Relaxed structures: ZnSe/MgS0.8125Te0.1875 on GaAs(001)

Each layer is strained to the substrate's lattice, and an alloy is one quasirandom cell.

Bulk MgS0.8125Te0.1875, strained in its (001) plane (MgS0.8125Te0.1875), relaxed in r2SCAN+rVV10:
{"group": "Pm", "cell": {"a": 7.992, "b": 7.992, "c": 11.935, "beta": 90.0}, "sites": [["Mg", "1a", 0.2279, 0, 0.8032], ["Mg", "1a", 0.2467, 0, 0.3174], ["Mg", "1a", 0.7529, 0, 0.3174], ["Mg", "1a", 0.7722, 0, 0.8032], ["Mg", "1b", 0.2278, 0.5, 0.3033], ["Mg", "1b", 0.2296, 0.5, 0.8004], ["Mg", "1b", 0.7705, 0.5, 0.8004], ["Mg", "1b", 0.7723, 0.5, 0.3033], ["Mg", "2c", 0, 0.2499, 0.5549], ["Mg", "2c", 0, 0.2486, 0.0575], ["Mg", "2c", 0.5, 0.2292, 0.574], ["Mg", "2c", 0.5, 0.25, 0.0901], ["S", "1a", 0.0001, 0, 0.9372], ["S", "1a", 0.4998, 0, 0.4377], ["S", "1a", 0.9998, 0, 0.4379], ["S", "1b", 0, 0.5, 0.9364], ["S", "1b", 0.0001, 0.5, 0.4372], ["S", "2c", 0.2364, 0.2448, 0.1919], ["S", "2c", 0.2397, 0.2472, 0.6829], ["S", "2c", 0.7603, 0.2471, 0.6828], ["S", "2c", 0.7636, 0.2448, 0.1919], ["Te", "1a", 0.5001, 0, 0.9378], ["Te", "1b", 0.5, 0.5, 0.4374], ["Te", "1b", 0.5001, 0.5, 0.9378]]}

A superlattice of the two layers (24 Mg, 20 S, 24 Se, 4 Te and 24 Zn atoms), relaxed in r2SCAN:
96
Lattice="7.9917 0 0 0 7.9917 0 0 0 34.8253" pbc="T T T"
Zn -0.001 0.009 0.653
Zn 3.995 0.15 0.721
Zn 3.995 3.846 0.721
Zn -0.001 3.987 0.653
Se 1.981 0.029 2.108
Se 6.01 0.029 2.108
Se 1.981 3.967 2.108
Se 6.009 3.967 2.108
Zn 2.006 5.994 3.496
Zn 5.985 5.994 3.496
Zn 1.972 1.998 3.558
Zn 6.02 1.998 3.558
Se 3.996 1.998 4.946
Se 0 5.994 4.92
Se 3.995 5.994 4.929
Se 0 1.998 4.99
Zn 0 4.017 6.372
Zn 3.996 4 6.361
Zn 0 7.97 6.372
Zn 3.996 7.987 6.361
Se 2 4.001 7.787
Se 5.991 4 7.787
Se 2 7.987 7.787
Se 5.991 7.987 7.787
Zn 1.997 1.998 9.205
Zn 5.995 1.998 9.205
Zn 1.999 5.994 9.21
Zn 5.993 5.994 9.21
Se 0 1.998 10.63
Se 3.996 1.998 10.627
Se 0 5.994 10.628
Se 3.996 5.994 10.625
Zn 3.996 4 12.044
Zn 3.996 7.987 12.044
Zn 0 3.998 12.051
Zn 0 7.989 12.051
Se 2.002 4.005 13.466
Se 5.99 4.005 13.466
Se 2.002 7.982 13.466
Se 5.99 7.982 13.466
Zn 2.017 1.998 14.868
Zn 5.975 1.998 14.868
Zn 2.003 5.994 14.905
Zn 5.989 5.994 14.905
Se 0 1.998 16.254
Se 3.996 1.998 16.311
Se 0 5.994 16.332
Se 3.996 5.994 16.337
Mg 0 0.044 17.851
Mg 3.996 0.01 17.896
Mg 0 3.952 17.851
Mg 3.996 3.986 17.896
S 1.978 0.049 19.292
S 6.014 0.049 19.292
S 1.978 3.947 19.292
S 6.014 3.947 19.292
Mg 1.857 5.994 20.613
Mg 6.135 5.994 20.613
Mg 2.016 1.998 20.801
Mg 5.976 1.998 20.801
S 0 1.998 22.192
S 0 5.994 22.176
S 3.996 1.998 22.278
Te 3.996 5.994 22.255
Mg 0 -0.001 23.601
Mg 0 3.997 23.601
Mg 3.996 0.154 23.881
Mg 3.996 3.842 23.881
S 1.902 0.021 25.151
S 6.09 0.021 25.151
S 1.902 3.975 25.151
S 6.09 3.975 25.151
Mg 1.816 1.998 26.585
Mg 6.176 1.998 26.585
Mg 1.836 5.994 26.559
Mg 6.156 5.994 26.559
S 0 1.998 28.18
Te 3.996 1.998 28.193
S 0 5.994 28.176
Te 3.996 5.994 28.198
Mg 0 0.018 29.613
Mg 0 3.977 29.613
Mg 3.996 0 30.019
Mg 3.996 3.997 30.019
S 1.878 0.041 31.221
S 6.113 0.041 31.221
S 1.878 3.955 31.221
S 6.113 3.955 31.221
Mg 1.783 5.994 32.553
Mg 6.208 5.994 32.553
Mg 1.945 1.998 32.718
Mg 6.046 1.998 32.718
S 3.996 1.998 34.1
Te 3.996 5.994 34.091
S 0 1.998 34.189
S 0 5.994 34.198
